Relaxed surfaces of Rb4BiDy3O8 (P63/mmc)

Miller indices refer to the conventional cell with roughly a = 7.0 Å, c = 13.1 Å. A slab's termination, or an adsorbate's site, needn't be the most stable one. Unless it was free, the lattice is the bulk crystal's, which may come from another functional.

A (0001) slab (2 Bi, 6 Dy, 16 O and 8 Rb atoms), relaxed in r2SCAN with the first 12 atoms held:
32
Lattice="7.0236 0 0 -3.5118 6.0827 0 0 0 28.9275" pbc="T T F"
O 0 4.055 12.348
O 1.815 1.048 12.376
O 5.209 1.048 12.376
O 3.512 3.987 12.376
Rb 0 2.026 14.464
Rb 3.512 2.028 14.464
Rb -1.757 5.07 14.464
Rb 1.757 5.07 14.464
O 1.815 1.048 16.552
O 5.209 1.048 16.552
O 3.512 3.987 16.552
O 0 4.055 16.58
Rb 1.752 0.91 8.258
Rb 5.271 0.91 8.258
O 3.512 1.963 10.042
O 0 2.057 9.993
O -1.711 5.081 10.095
O 1.711 5.081 10.095
Dy -1.75 3.058 11.142
Dy 1.75 3.058 11.142
Bi 3.512 6.04 11.265
Dy 0 6.066 11.272
Dy -1.768 3.061 17.668
Dy 1.768 3.061 17.668
Dy 3.512 0.036 17.833
Bi 0 0.105 17.778
O 0 2.118 18.827
O 3.512 2.098 18.81
O -1.655 4.971 18.951
O 1.655 4.971 18.951
Rb 0 3.889 20.732
Rb 3.512 4.037 20.654

A (10-10) slab (4 Bi, 12 Dy, 32 O and 16 Rb atoms), relaxed in r2SCAN with the first 28 atoms held:
64
Lattice="7.0236 0 0 0 13.0275 0 0 0 28.0653" pbc="T T F"
O 3.512 1.169 11.937
O 3.512 5.345 11.937
O 0 1.141 12.005
O 0 5.373 12.005
Rb 0 9.771 12.005
Rb 3.512 9.771 12.007
Rb 1.757 3.257 13.02
Rb 5.266 3.257 13.02
O 1.697 7.682 12.985
O 5.326 7.682 12.985
O 1.697 11.859 12.985
O 5.326 11.859 12.985
Dy 0 0 14.033
Bi 3.512 0 14.033
Dy 0 6.514 14.033
Bi 3.512 6.514 14.033
Rb 1.757 9.771 15.046
Rb 5.266 9.771 15.046
O 1.697 1.169 15.08
O 5.326 1.169 15.08
O 1.697 5.345 15.08
O 5.326 5.345 15.08
Rb 0 3.257 16.06
Rb 3.512 3.257 16.058
O 0 7.655 16.06
O 3.512 7.682 16.128
O 0 11.887 16.06
O 3.512 11.859 16.128
Bi 0 0.109 8.217
Dy 3.512 6.293 8.264
Rb 1.756 9.79 8.97
Rb 5.268 9.79 8.97
O 1.515 1.151 9.053
O 5.509 1.151 9.053
O 1.981 5.312 9.089
O 5.043 5.312 9.089
Rb 3.512 2.97 9.559
Rb 0 3.5 9.586
O 3.512 7.719 9.805
O 0 11.796 9.877
O 0 7.806 10.195
O 3.512 11.735 10.258
Dy 1.677 6.514 11.003
Dy 5.347 6.514 11.003
Dy 1.821 13.018 11.037
Dy 5.202 13.018 11.037
Dy 1.821 6.505 17.029
Dy 5.202 6.505 17.029
Dy 1.677 0 17.063
Dy 5.347 0 17.063
O 3.512 5.221 17.807
O 0 1.292 17.87
O 0 5.283 18.189
O 3.512 1.205 18.26
Rb 3.512 9.484 18.506
Rb 0 10.014 18.479
O 1.515 7.665 19.013
O 5.509 7.665 19.013
O 1.981 11.826 18.977
O 5.043 11.826 18.977
Rb 1.756 3.276 19.096
Rb 5.268 3.276 19.096
Bi 0 6.623 19.849
Dy 3.512 12.807 19.801

A (10-11) slab (4 Bi, 12 Dy, 32 O and 16 Rb atoms), relaxed in r2SCAN with the first 28 atoms held:
64
Lattice="7.0236 0 0 3.5118 14.3776 0 0 0 27.0121" pbc="T T F"
Rb 1.757 5.851 11.647
Rb 5.266 5.851 11.647
O 3.512 3.501 11.744
O 7.024 3.505 11.671
Dy 1.756 2.042 12.107
Dy 5.268 2.042 12.107
Bi 3.512 9.231 12.107
Dy 7.024 9.231 12.107
O 3.512 0.579 12.543
O 7.024 0.583 12.47
Rb 5.266 12.61 12.567
Rb 8.781 12.61 12.567
O 3.512 7.286 13.511
O 7.024 7.339 13.461
O 5.326 9.847 13.551
O 8.721 9.847 13.551
O 1.815 2.258 14.408
O 5.209 2.258 14.408
Rb 3.512 4.564 14.403
Rb 7.024 4.564 14.405
Dy 3.512 0.755 14.863
Bi 7.024 0.755 14.863
Dy 5.268 7.944 14.863
Dy 8.78 7.944 14.863
Rb 3.512 11.325 15.32
Rb 7.024 11.324 15.322
O 5.326 13.631 15.318
O 8.721 13.631 15.318
O 7.024 9.925 8.197
O 3.512 9.638 8.283
Rb 3.512 7.014 8.458
Rb 7.024 7.175 8.494
O 1.755 4.741 9.164
O 5.269 4.741 9.164
Bi 3.512 3.407 9.419
Dy 5.259 10.26 9.37
Dy 8.789 10.26 9.37
Dy 7.024 3.36 9.543
Rb 3.512 14.014 9.624
Rb 7.024 14.095 9.666
O 1.633 1.781 9.887
O 5.391 1.781 9.887
O 3.512 11.35 10.614
O 5.348 8.518 10.686
O 8.699 8.518 10.686
O 7.024 11.129 10.848
O 1.94 6.053 16.098
O 5.084 6.053 16.098
O 3.512 8.696 16.194
O 7.024 8.469 16.318
O 3.512 0.989 17.124
O 7.024 0.995 17.288
Rb 1.754 3.185 17.276
Rb 5.27 3.185 17.276
Dy 3.512 7.002 17.511
Dy 5.271 13.798 17.485
Dy 8.776 13.798 17.485
Bi 7.024 6.777 17.726
O 3.512 12.497 17.854
O 7.024 12.528 17.95
Rb 5.286 10.195 18.521
Rb 8.761 10.195 18.521
O 5.293 7.543 18.715
O 8.755 7.543 18.715

A (20-21) slab (8 Bi, 24 Dy, 64 O and 32 Rb atoms), relaxed in r2SCAN with the first 60 atoms held:
128
Lattice="7.0236 0 0 3.5118 26.7556 0 0 0 30.2157" pbc="T T F"
O 5.326 23.09 12.341
O 8.721 23.09 12.341
O 3.512 9.689 12.44
O 7.024 9.732 12.38
O 7.024 2.916 12.801
O 3.512 2.927 12.874
O 5.326 16.271 12.9
O 8.721 16.271 12.9
Rb 1.754 0.636 13.381
Rb 5.269 0.636 13.381
Rb 3.512 14.015 13.378
Rb 7.024 14.014 13.38
Dy 1.756 10.612 13.627
Dy 5.268 10.612 13.627
Bi 3.512 23.99 13.627
Dy 7.024 23.99 13.627
Rb 3.512 7.21 13.873
Rb 7.024 7.21 13.875
Rb 5.266 20.588 13.873
Rb 8.781 20.588 13.873
O 1.815 4.954 14.353
O 5.209 4.954 14.353
O 7.024 18.297 14.38
O 3.512 18.308 14.452
O 7.024 11.535 14.814
O 3.512 11.493 14.873
O 5.326 24.89 14.912
O 8.721 24.89 14.912
Dy 3.512 3.578 15.107
Bi 7.024 3.578 15.107
Dy 5.268 16.955 15.107
Dy 8.78 16.955 15.107
O 1.815 9.021 15.302
O 5.209 9.021 15.302
O 7.024 22.418 15.342
O 3.512 22.376 15.401
O 3.512 15.614 15.835
O 7.024 15.602 15.763
O 1.815 2.201 15.862
O 5.209 2.201 15.862
Rb 1.754 13.323 16.342
Rb 5.269 13.323 16.342
Rb 3.512 26.701 16.34
Rb 7.024 26.701 16.341
Dy 3.512 9.921 16.588
Bi 7.024 9.921 16.588
Dy 5.268 23.299 16.588
Dy 8.78 23.299 16.588
Rb 1.754 6.519 16.834
Rb 5.269 6.519 16.834
Rb 3.512 19.896 16.835
Rb 7.024 19.896 16.837
O 3.512 4.228 17.341
O 5.209 17.64 17.315
O 8.838 17.64 17.315
O 7.024 4.239 17.413
O 3.512 24.179 17.835
O 7.024 24.222 17.775
O 1.815 10.821 17.874
O 5.209 10.821 17.874
Rb 3.512 8.629 7.989
Rb 7.024 8.581 7.973
O 1.745 6.389 8.758
O 5.278 6.389 8.758
Bi 3.512 5.052 9.179
Dy 7.024 5.071 9.429
O 1.726 10.147 9.622
O 5.298 10.147 9.622
O 7.024 24.04 9.602
O 3.512 23.652 9.78
O 1.627 3.579 10.003
O 5.397 3.579 10.003
Rb 7.024 1.404 10.051
Rb 3.512 1.456 10.226
Rb 7.024 21.284 10.497
Rb 3.512 21.103 10.558
Bi 3.512 11.182 10.686
Dy 5.247 24.52 10.709
Dy 8.801 24.52 10.709
Dy 7.024 11.118 10.767
Rb 1.778 7.855 11.057
Rb 5.246 7.855 11.057
O 3.512 5.54 11.297
O 7.024 5.61 11.506
O 3.512 25.867 11.636
O 5.302 19.031 11.664
O 8.746 19.031 11.664
O 1.684 12.078 11.965
O 5.339 12.078 11.965
O 7.024 25.634 12.038
Dy 1.75 4.191 12.17
Dy 5.274 4.191 12.17
Bi 3.512 17.7 12.163
Dy 7.024 17.721 12.288
Dy 1.765 2.813 17.963
Dy 5.258 2.813 17.963
Dy 3.512 16.283 18.031
Bi 7.024 16.311 18.012
O 5.107 21.664 18.181
O 8.94 21.664 18.181
O 3.512 8.46 18.3
O 7.024 8.38 18.397
O 7.024 1.577 18.59
O 3.512 1.618 18.672
O 5.183 14.871 18.785
O 8.864 14.871 18.785
Rb 7.024 12.643 19.17
Rb 3.512 12.621 19.27
Dy 3.512 22.833 19.421
Dy 1.764 9.388 19.497
Dy 5.26 9.388 19.497
Bi 7.024 22.776 19.576
Rb 5.277 26.249 19.69
Rb 8.77 26.249 19.69
Rb 5.276 19.103 19.959
Rb 8.771 19.103 19.959
O 3.512 16.905 20.243
O 7.024 16.933 20.423
O 5.297 23.673 20.448
O 8.75 23.673 20.448
O 7.024 10.303 20.611
O 3.512 10.215 20.68
Dy 5.264 15.429 20.872
Dy 8.784 15.429 20.872
O 7.024 14.168 21.457
O 3.512 14.234 21.579
Rb 1.747 11.898 22.275
Rb 5.277 11.898 22.275

A (10-11) slab (6 Bi, 18 Dy, 48 O and 24 Rb atoms), relaxed in r2SCAN with the first 43 atoms held:
96
Lattice="7.0236 0 0 3.5118 14.3776 0 0 0 32.5236" pbc="T T F"
O 3.512 0.579 12.543
Rb 5.266 12.61 12.567
Rb 8.781 12.61 12.567
O 3.512 7.286 13.511
O 7.024 7.339 13.461
O 5.326 9.847 13.551
O 8.721 9.847 13.551
O 1.815 2.258 14.408
O 5.209 2.258 14.408
Rb 3.512 4.564 14.403
Rb 7.024 4.564 14.405
Dy 3.512 0.755 14.863
Bi 7.024 0.755 14.863
Dy 5.268 7.944 14.863
Dy 8.78 7.944 14.863
Rb 3.512 11.325 15.32
Rb 7.024 11.324 15.322
O 5.326 13.631 15.318
O 8.721 13.631 15.318
O 1.815 6.042 16.175
O 5.209 6.042 16.175
O 7.024 8.603 16.214
O 3.512 8.549 16.264
O 3.512 0.931 17.183
Rb 1.754 3.278 17.158
Rb 5.269 3.278 17.158
O 7.024 0.928 17.256
Dy 3.512 6.658 17.618
Bi 7.024 6.658 17.618
Dy 5.268 13.846 17.618
Dy 8.78 13.846 17.618
O 7.024 12.387 17.981
Rb 5.269 10.037 18.079
Rb 8.778 10.037 18.079
O 3.512 12.384 18.054
O 7.024 4.712 19.023
O 3.512 4.766 18.973
O 1.815 7.273 19.062
O 5.209 7.273 19.062
Rb 3.512 1.99 19.917
Rb 7.024 1.991 19.915
O 5.209 14.062 19.919
O 8.838 14.062 19.919
O 7.024 9.895 8.204
O 3.512 9.648 8.29
Rb 3.512 7.006 8.404
Rb 7.024 7.14 8.486
O 1.754 4.748 9.161
O 5.27 4.748 9.161
Bi 3.512 3.405 9.339
Dy 5.266 10.252 9.377
Dy 8.782 10.252 9.377
Dy 7.024 3.366 9.596
Rb 3.512 14.001 9.599
Rb 7.024 14.135 9.6
O 1.605 1.76 9.881
O 5.419 1.76 9.881
O 5.354 8.527 10.699
O 8.694 8.527 10.699
O 3.512 11.296 10.673
O 7.024 11.129 10.847
O 3.512 3.468 11.519
Rb 1.771 5.927 11.644
Rb 5.253 5.927 11.644
O 7.024 3.497 11.745
Dy 1.751 1.984 12.104
Dy 5.273 1.984 12.104
Bi 3.512 9.247 12.116
Dy 7.024 9.243 12.123
O 7.024 0.57 12.444
Dy 3.512 12.572 20.344
Bi 7.024 12.601 20.345
Dy 1.756 5.316 20.364
Dy 5.267 5.316 20.364
Rb 7.024 8.679 20.818
O 5.175 11.036 20.807
O 8.872 11.036 20.807
Rb 3.512 8.59 20.95
O 1.575 3.456 21.616
O 5.449 3.456 21.616
O 7.024 6.084 21.685
O 3.512 5.85 21.822
O 3.512 12.789 22.62
Rb 1.754 0.593 22.799
Rb 5.27 0.593 22.799
O 7.024 12.793 22.769
Dy 7.024 4.423 23.029
Dy 5.26 11.209 22.959
Dy 8.787 11.209 22.959
Bi 3.512 4.198 23.253
O 7.024 9.905 23.346
O 3.512 9.944 23.479
Rb 5.259 7.642 24.106
Rb 8.788 7.642 24.106
O 1.779 4.982 24.226
O 5.245 4.982 24.226

A (20-21) slab (12 Bi, 36 Dy, 96 O and 48 Rb atoms), relaxed in r2SCAN with the first 68 atoms held:
192
Lattice="7.0236 0 0 3.5118 26.7556 0 0 0 36.1391" pbc="T T F"
Dy 3.512 3.578 15.107
Bi 7.024 3.578 15.107
Dy 5.268 16.955 15.107
Dy 8.78 16.955 15.107
O 1.815 9.021 15.302
O 5.209 9.021 15.302
O 7.024 22.418 15.342
O 3.512 22.376 15.401
O 3.512 15.614 15.835
O 7.024 15.602 15.763
O 1.815 2.201 15.862
O 5.209 2.201 15.862
Rb 1.754 13.323 16.342
Rb 5.269 13.323 16.342
Rb 3.512 26.701 16.34
Rb 7.024 26.701 16.341
Dy 3.512 9.921 16.588
Bi 7.024 9.921 16.588
Dy 5.268 23.299 16.588
Dy 8.78 23.299 16.588
Rb 1.754 6.519 16.834
Rb 5.269 6.519 16.834
Rb 3.512 19.896 16.835
Rb 7.024 19.896 16.837
O 3.512 4.228 17.341
O 5.209 17.64 17.315
O 8.838 17.64 17.315
O 7.024 4.239 17.413
O 3.512 24.179 17.835
O 7.024 24.222 17.775
O 1.815 10.821 17.874
O 5.209 10.821 17.874
Dy 1.756 2.886 18.069
Dy 5.268 2.886 18.069
Dy 3.512 16.264 18.069
Bi 7.024 16.264 18.069
O 3.512 8.349 18.303
O 5.209 21.707 18.264
O 8.838 21.707 18.264
O 7.024 8.306 18.363
O 3.512 1.533 18.725
O 7.024 1.545 18.797
O 5.209 14.888 18.824
O 8.838 14.888 18.824
Rb 3.512 12.631 19.303
Rb 7.024 12.632 19.301
Rb 5.269 26.009 19.304
Rb 8.778 26.009 19.304
Dy 1.756 9.229 19.55
Dy 5.268 9.229 19.55
Dy 3.512 22.607 19.55
Bi 7.024 22.607 19.55
Rb 3.512 5.827 19.798
Rb 7.024 5.827 19.797
Rb 5.269 19.205 19.796
Rb 8.778 19.205 19.796
O 1.697 3.571 20.276
O 5.326 3.571 20.276
O 3.512 16.914 20.303
O 7.024 16.926 20.375
O 3.512 10.152 20.737
O 7.024 10.11 20.797
O 5.209 23.507 20.836
O 8.838 23.507 20.836
Bi 3.512 2.195 21.031
Dy 7.024 2.195 21.031
Dy 5.268 15.573 21.031
Dy 8.78 15.573 21.031
Rb 7.024 8.542 7.973
Rb 3.512 8.551 7.983
O 1.745 6.362 8.76
O 5.279 6.362 8.76
Bi 3.512 5.017 9.172
Dy 7.024 5.053 9.432
O 1.736 10.08 9.62
O 5.287 10.08 9.62
O 7.024 23.915 9.639
Rb 7.024 1.377 9.872
O 3.512 23.409 9.874
O 1.629 3.549 9.988
O 5.395 3.549 9.988
Rb 3.512 1.426 10.23
Rb 3.512 20.801 10.151
Bi 3.512 11.144 10.619
Rb 7.024 21.231 10.573
Dy 5.227 24.389 10.731
Dy 8.82 24.389 10.731
Dy 7.024 11.002 10.808
Rb 1.788 7.815 11.092
Rb 5.236 7.815 11.092
O 3.512 5.501 11.284
O 3.512 25.844 11.411
O 7.024 5.577 11.507
O 5.278 19.075 11.629
O 8.77 19.075 11.629
O 1.647 12.061 11.926
O 5.377 12.061 11.926
O 7.024 25.576 12.032
Bi 3.512 17.754 12.135
Dy 1.753 4.158 12.162
Dy 5.27 4.158 12.162
O 3.512 9.782 12.327
Dy 7.024 17.81 12.366
O 7.024 9.646 12.488
O 5.354 23.048 12.468
O 8.693 23.048 12.468
O 7.024 2.881 12.796
Rb 3.512 14.185 12.783
O 3.512 2.885 12.853
Rb 7.024 14.11 13.046
O 5.394 16.367 12.966
O 8.653 16.367 12.966
Rb 1.705 0.553 13.256
Rb 5.319 0.553 13.256
Dy 1.754 10.683 13.667
Dy 5.269 10.683 13.667
Bi 3.512 23.931 13.714
Dy 7.024 24.024 13.654
Rb 5.252 20.662 13.835
Rb 8.795 20.662 13.835
Rb 3.512 7.223 13.883
Rb 7.024 7.195 13.932
O 1.859 4.973 14.317
O 5.164 4.973 14.317
O 3.512 18.3 14.268
O 7.024 18.36 14.467
O 7.024 11.564 14.814
O 3.512 11.479 14.89
O 5.281 24.892 14.961
O 8.766 24.892 14.961
O 1.716 7.641 21.233
O 5.308 7.641 21.233
O 3.512 21.016 21.242
O 7.024 20.955 21.291
O 3.512 14.223 21.728
O 1.667 0.751 21.76
O 5.356 0.751 21.76
O 7.024 14.247 21.768
Rb 1.743 11.931 22.24
Rb 5.281 11.931 22.24
Rb 7.024 25.226 22.258
Rb 3.512 25.163 22.411
Bi 3.512 8.489 22.479
Dy 7.024 8.513 22.495
Dy 5.27 21.853 22.496
Dy 8.777 21.853 22.496
Rb 7.024 18.539 22.779
Rb 3.512 18.596 22.847
O 7.024 2.748 23.225
Rb 1.753 5.03 23.199
Rb 5.27 5.03 23.199
O 5.288 16.272 23.263
O 8.76 16.272 23.263
O 3.512 2.772 23.351
O 7.024 22.856 23.626
Dy 1.746 1.325 23.849
Dy 5.277 1.325 23.849
O 1.666 9.52 23.765
O 5.358 9.52 23.765
O 3.512 22.642 23.819
Bi 3.512 14.959 23.948
Dy 7.024 14.931 23.975
O 5.453 20.292 24.12
O 8.594 20.292 24.12
O 7.024 7.126 24.281
O 3.512 7.041 24.408
O 3.512 0.105 24.514
O 7.024 0.17 24.634
O 5.376 13.525 24.736
O 8.671 13.525 24.736
Rb 3.512 11.349 25.059
Rb 7.024 11.312 25.197
Dy 7.024 21.53 25.296
Dy 1.747 8.139 25.432
Dy 5.276 8.139 25.432
Bi 3.512 21.344 25.57
Rb 5.26 24.901 25.734
Rb 8.787 24.901 25.734
Rb 5.264 17.753 25.915
Rb 8.783 17.753 25.915
O 7.024 15.578 26.173
O 3.512 15.604 26.378
O 5.242 22.3 26.37
O 8.805 22.3 26.37
O 3.512 9.053 26.532
O 7.024 8.932 26.625
Dy 5.272 14.102 26.813
Dy 8.776 14.102 26.813
O 3.512 12.839 27.392
O 7.024 12.924 27.547
Rb 1.767 10.619 28.222
Rb 5.257 10.619 28.222
